Relaxed structures from a DFT study of one H2O molecule on free-standing pristine monolayer 1H-MoS2

They can include metastable forms, forms that only their symmetry keeps from distorting, and reference structures, such as a clean host or a free molecule. Many lattices were held, and may come from another functional. Learned potentials proposed many of the starting structures, and made any amorphous part.

A sheet (2 H, 27 Mo, 1 O and 54 S atoms), relaxed in r2SCAN+rVV10:
84
Lattice="14.2902 8.2505 0 -14.2902 8.2505 0 0 0 17" pbc="T T F"
S -1.586 0.916 5.415
S 1.587 0.916 5.415
S -6.352 3.666 5.413
S -3.177 3.666 5.414
S 0 3.666 5.416
S 3.175 3.666 5.413
S 6.351 3.666 5.414
S -11.115 6.416 5.413
S -7.94 6.417 5.413
S -4.764 6.416 5.414
S -1.589 6.417 5.414
S 1.588 6.415 5.415
S 4.763 6.416 5.415
S 7.939 6.416 5.413
S 11.115 6.416 5.414
S -9.528 9.168 5.415
S -6.352 9.167 5.414
S -3.176 9.166 5.414
S 0 9.165 5.414
S 3.175 9.165 5.414
S 6.351 9.166 5.414
S 9.527 9.167 5.414
S -4.764 11.916 5.413
S -1.588 11.915 5.414
S 1.587 11.915 5.414
S 4.763 11.916 5.413
S -0.001 14.666 5.413
Mo -3.175 1.832 6.974
Mo -0.001 1.832 6.975
Mo 3.175 1.835 6.974
Mo -7.94 4.583 6.973
Mo -4.765 4.583 6.973
Mo -1.59 4.584 6.973
Mo 1.591 4.582 6.975
Mo 4.762 4.581 6.974
Mo 7.94 4.583 6.973
Mo -9.528 7.334 6.973
Mo -6.352 7.333 6.973
Mo -3.177 7.333 6.973
Mo 0.001 7.331 6.974
Mo 3.175 7.332 6.974
Mo 6.352 7.333 6.973
Mo 9.526 7.333 6.973
Mo 12.703 7.333 6.974
Mo -7.94 10.083 6.974
Mo -4.763 10.084 6.973
Mo -1.588 10.083 6.973
Mo 1.588 10.082 6.973
Mo 4.764 10.083 6.973
Mo 7.938 10.083 6.973
Mo -3.176 12.832 6.973
Mo -0.001 12.832 6.973
Mo 3.176 12.832 6.973
Mo 1.587 15.581 6.972
S -1.588 0.915 8.535
S -3.178 3.666 8.533
S -0.002 3.668 8.53
S 3.177 3.666 8.536
S 6.351 3.666 8.533
S -7.94 6.417 8.532
S -4.765 6.417 8.533
S -1.589 6.417 8.533
S 1.589 6.415 8.535
S 4.764 6.415 8.533
S 7.939 6.416 8.533
S 11.114 6.416 8.533
S -12.702 9.163 8.53
S -9.527 9.167 8.534
S -6.352 9.167 8.533
S -3.176 9.167 8.533
S 0 9.165 8.533
S 3.176 9.166 8.533
S 6.351 9.166 8.533
S 9.526 9.166 8.533
S -4.764 11.916 8.533
S -1.588 11.916 8.533
S 1.588 11.916 8.532
S 4.763 11.916 8.532
S 7.937 11.917 8.533
S 0 14.666 8.533
S 3.176 14.666 8.532
H 0.701 3.071 11.035
H 1.445 1.744 11.137
O 1.33 2.59 11.587
